Relaxed structures from a DFT study of Ge on Ga's site next to Li on Ga's site in GaN (P63mc)

They can include metastable forms, forms that only their symmetry keeps from distorting, and reference structures, such as a clean host or a free molecule. Many lattices were held, and may come from another functional. Learned potentials proposed many of the starting structures, and made any amorphous part.

A supercell with the defect (34 Ga, 1 Ge, 1 Li and 36 N atoms, charge -1), relaxed in HSE06:
72
Lattice="-7.9599 2.7574 5.1846 7.9599 -2.7574 5.1846 4.7759 8.2721 5.1846" pbc="T T T"
N -0.075 1.878 1.931
Ga -1.567 0.944 2.583
Li 1.592 0.94 2.586
N 6.363 -1.841 4.538
N -1.61 0.921 4.549
N -3.179 3.675 4.535
N 0.001 3.682 4.549
N 3.196 3.691 4.549
N 1.592 0.92 4.619
N 4.785 0.922 4.552
Ga 4.77 -0.914 5.182
Ga 0.03 1.822 5.161
Ga 3.155 1.821 5.163
Ga 6.374 1.826 5.192
Ga -3.173 1.856 5.191
Ga -1.588 4.59 5.19
Ga 1.594 4.587 5.182
Ga 4.78 4.58 5.198
Ga 3.176 7.371 5.195
N 6.368 7.254 7.035
N 4.749 -0.925 7.141
N -3.183 1.84 7.136
N 6.366 1.859 7.142
N -4.702 4.633 7.116
N -1.571 4.594 7.143
N 1.597 4.598 7.138
N 4.767 4.591 7.143
N 7.974 4.586 7.145
N 0.001 7.354 7.141
N 3.18 7.355 7.139
N -0.005 1.84 7.152
N 3.188 1.84 7.153
Ga 1.593 0.913 7.745
Ga -1.593 0.928 7.775
Ga 4.781 0.923 7.768
Ga 7.964 0.886 7.768
Ga -3.21 3.698 7.772
Ga 0.006 3.673 7.777
Ga 3.184 3.67 7.779
Ga 6.368 3.682 7.779
Ga 9.56 3.666 7.776
Ga -4.777 6.395 7.766
Ga -1.597 6.429 7.769
Ga 1.596 6.434 7.774
Ga 4.788 6.449 7.76
Ga 7.95 6.451 7.759
Ga -0.012 9.196 7.757
N 1.593 0.846 9.744
N 0.015 3.671 9.726
N 3.176 3.673 9.727
N 6.368 3.679 9.737
N 9.565 3.678 9.734
N -1.587 6.436 9.73
N 1.586 6.446 9.732
N 4.776 6.433 9.717
N 7.954 6.434 9.716
N -3.133 9.223 9.744
N -0.053 9.222 9.743
Ga 6.366 7.392 10.343
Ga -0.012 1.837 10.421
Ga 3.198 1.836 10.421
Ga 1.593 4.593 10.378
Ga 4.77 4.597 10.372
Ga 7.959 4.602 10.363
Ga -0.006 7.344 10.386
Ga 3.19 7.359 10.362
Ge -1.593 10.107 10.401
N 1.597 4.598 12.326
N 4.782 4.616 12.33
N 6.364 7.342 12.324
N 3.189 7.354 12.324
Ga 4.783 6.44 12.943

A supercell with the defect (34 Ga, 1 Ge, 1 Li and 36 N atoms, charge -1), relaxed in PBEsol:
72
Lattice="-7.9599 2.7574 5.1846 7.9599 -2.7574 5.1846 4.7759 8.2721 5.1846" pbc="T T T"
N -0.068 1.875 1.934
Ga -1.567 0.945 2.583
Li 1.592 0.94 2.586
N 6.363 -1.84 4.537
N -1.608 0.921 4.547
N -3.179 3.676 4.534
N 0.001 3.681 4.548
N 3.195 3.69 4.547
N 1.592 0.92 4.607
N 4.785 0.922 4.551
Ga 4.77 -0.915 5.183
Ga 0.03 1.821 5.162
Ga 3.154 1.82 5.164
Ga 6.374 1.826 5.192
Ga -3.172 1.856 5.192
Ga -1.588 4.59 5.19
Ga 1.593 4.586 5.182
Ga 4.779 4.579 5.198
Ga 3.175 7.37 5.196
N 6.368 7.262 7.046
N 4.75 -0.925 7.14
N -3.182 1.841 7.136
N -0.006 1.84 7.149
N 6.367 1.859 7.141
N -4.708 4.628 7.118
N -1.571 4.593 7.143
N 1.598 4.597 7.137
N 4.767 4.592 7.143
N 7.975 4.587 7.145
N 0.001 7.354 7.14
N 3.18 7.356 7.139
N 3.189 1.84 7.15
Ga 1.594 0.914 7.746
Ga -1.593 0.928 7.775
Ga 4.782 0.923 7.768
Ga 7.964 0.886 7.769
Ga -3.209 3.699 7.773
Ga 0.007 3.674 7.778
Ga 3.184 3.67 7.779
Ga 6.368 3.683 7.78
Ga 9.56 3.665 7.777
Ga -4.777 6.394 7.766
Ga -1.597 6.429 7.77
Ga 1.596 6.434 7.775
Ga 4.787 6.449 7.762
Ga 7.951 6.45 7.762
Ga -0.012 9.196 7.757
N 1.593 0.854 9.74
N 0.015 3.671 9.725
N 3.176 3.673 9.727
N 6.368 3.679 9.736
N 9.564 3.677 9.733
N -1.587 6.435 9.729
N 1.587 6.445 9.731
N 4.777 6.433 9.717
N 7.954 6.435 9.716
N -3.14 9.22 9.741
N -0.047 9.218 9.74
Ga 6.366 7.393 10.343
Ga -0.013 1.838 10.422
Ga 3.199 1.837 10.421
Ga 1.592 4.593 10.379
Ga 4.77 4.596 10.374
Ga 7.959 4.602 10.364
Ga -0.005 7.343 10.386
Ga 3.19 7.359 10.362
Ge -1.593 10.108 10.403
N 1.597 4.597 12.326
N 4.78 4.615 12.33
N 6.363 7.343 12.323
N 3.188 7.354 12.323
Ga 4.782 6.441 12.943

A supercell with the defect (34 Ga, 1 Ge, 1 Li and 36 N atoms, charge -1), relaxed in RPBE:
72
Lattice="-7.9599 2.7574 5.1846 7.9599 -2.7574 5.1846 4.7759 8.2721 5.1846" pbc="T T T"
N -0.044 1.86 1.943
Ga -1.56 0.944 2.583
Li 1.592 0.934 2.585
N 6.366 -1.839 4.538
N -1.609 0.92 4.547
N -3.183 3.677 4.534
N 0 3.681 4.548
N 3.195 3.691 4.547
N 1.592 0.919 4.579
N 4.785 0.922 4.551
Ga 4.772 -0.915 5.183
Ga 0.033 1.818 5.156
Ga 3.15 1.819 5.157
Ga 6.375 1.825 5.192
Ga -3.172 1.856 5.192
Ga -1.589 4.589 5.19
Ga 1.592 4.586 5.182
Ga 4.779 4.58 5.198
Ga 3.177 7.37 5.196
N 4.755 -0.926 7.141
N -3.182 1.841 7.137
N -0.004 1.839 7.144
N 3.188 1.841 7.145
N 6.371 1.856 7.142
N -4.733 4.615 7.127
N -1.576 4.592 7.143
N 1.597 4.598 7.138
N 4.769 4.595 7.144
N 7.973 4.592 7.147
N 6.368 7.29 7.053
N 0 7.354 7.142
N 3.18 7.356 7.14
Ga 1.594 0.914 7.746
Ga -1.591 0.929 7.775
Ga 4.782 0.923 7.767
Ga 7.967 0.88 7.769
Ga -3.216 3.699 7.773
Ga 0.005 3.672 7.776
Ga 3.185 3.67 7.778
Ga 6.369 3.683 7.781
Ga 9.559 3.667 7.778
Ga -4.781 6.389 7.766
Ga -1.599 6.428 7.77
Ga 1.596 6.434 7.776
Ga 4.791 6.455 7.763
Ga 7.948 6.457 7.762
Ga -0.011 9.196 7.758
N 1.592 0.853 9.738
N 0.015 3.668 9.725
N 3.175 3.671 9.727
N 6.368 3.679 9.737
N 9.564 3.677 9.734
N -1.587 6.435 9.729
N 1.586 6.446 9.732
N 4.777 6.432 9.718
N 7.955 6.435 9.717
N -3.136 9.222 9.743
N -0.05 9.221 9.742
Ga 6.366 7.396 10.34
Ga -0.008 1.836 10.427
Ga 3.194 1.835 10.426
Ga 1.592 4.593 10.379
Ga 4.769 4.596 10.374
Ga 7.959 4.603 10.364
Ga -0.006 7.345 10.387
Ga 3.191 7.359 10.363
Ge -1.593 10.112 10.407
N 1.596 4.598 12.327
N 4.777 4.612 12.331
N 6.364 7.343 12.319
N 3.188 7.354 12.324
Ga 4.783 6.44 12.944

A supercell with the defect (34 Ga, 1 Ge, 1 Li and 36 N atoms, charge -1), relaxed in r2SCAN:
72
Lattice="-7.9599 2.7574 5.1846 7.9599 -2.7574 5.1846 4.7759 8.2721 5.1846" pbc="T T T"
N -0.07 1.875 1.933
Ga -1.567 0.943 2.584
Li 1.591 0.942 2.584
N 6.363 -1.841 4.538
N -1.609 0.921 4.548
N -3.179 3.676 4.534
N 0.001 3.682 4.548
N 3.196 3.691 4.548
N 1.592 0.921 4.609
N 4.785 0.922 4.552
Ga 4.77 -0.915 5.182
Ga 0.031 1.822 5.161
Ga 3.154 1.821 5.163
Ga 6.375 1.826 5.192
Ga -3.172 1.856 5.191
Ga -1.588 4.59 5.19
Ga 1.593 4.587 5.182
Ga 4.78 4.58 5.199
Ga 3.176 7.37 5.196
N 6.368 7.262 7.042
N 4.75 -0.925 7.14
N -3.183 1.84 7.136
N -0.005 1.84 7.15
N 6.368 1.858 7.141
N -4.707 4.629 7.118
N -1.572 4.593 7.143
N 1.598 4.597 7.137
N 4.768 4.592 7.143
N 7.974 4.587 7.145
N 0.001 7.354 7.14
N 3.179 7.355 7.139
N 3.188 1.84 7.15
Ga 1.594 0.914 7.747
Ga -1.593 0.928 7.776
Ga 4.782 0.922 7.768
Ga 7.964 0.885 7.769
Ga -3.21 3.697 7.773
Ga 0.006 3.673 7.778
Ga 3.185 3.67 7.779
Ga 6.368 3.682 7.78
Ga 9.56 3.666 7.777
Ga -4.778 6.395 7.766
Ga -1.597 6.428 7.77
Ga 1.595 6.434 7.775
Ga 4.787 6.45 7.762
Ga 7.95 6.451 7.761
Ga -0.013 9.196 7.757
N 1.593 0.852 9.741
N 0.015 3.671 9.725
N 3.176 3.673 9.727
N 6.367 3.679 9.736
N 9.564 3.677 9.734
N -1.587 6.435 9.729
N 1.587 6.446 9.731
N 4.777 6.433 9.717
N 7.954 6.434 9.716
N -3.137 9.221 9.742
N -0.049 9.22 9.741
Ga 6.366 7.393 10.343
Ga -0.012 1.837 10.421
Ga 3.198 1.836 10.421
Ga 1.592 4.593 10.378
Ga 4.77 4.597 10.373
Ga 7.959 4.602 10.364
Ga -0.005 7.344 10.386
Ga 3.19 7.359 10.363
Ge -1.593 10.108 10.403
N 1.597 4.597 12.326
N 4.781 4.615 12.329
N 6.363 7.343 12.323
N 3.188 7.354 12.324
Ga 4.782 6.44 12.943
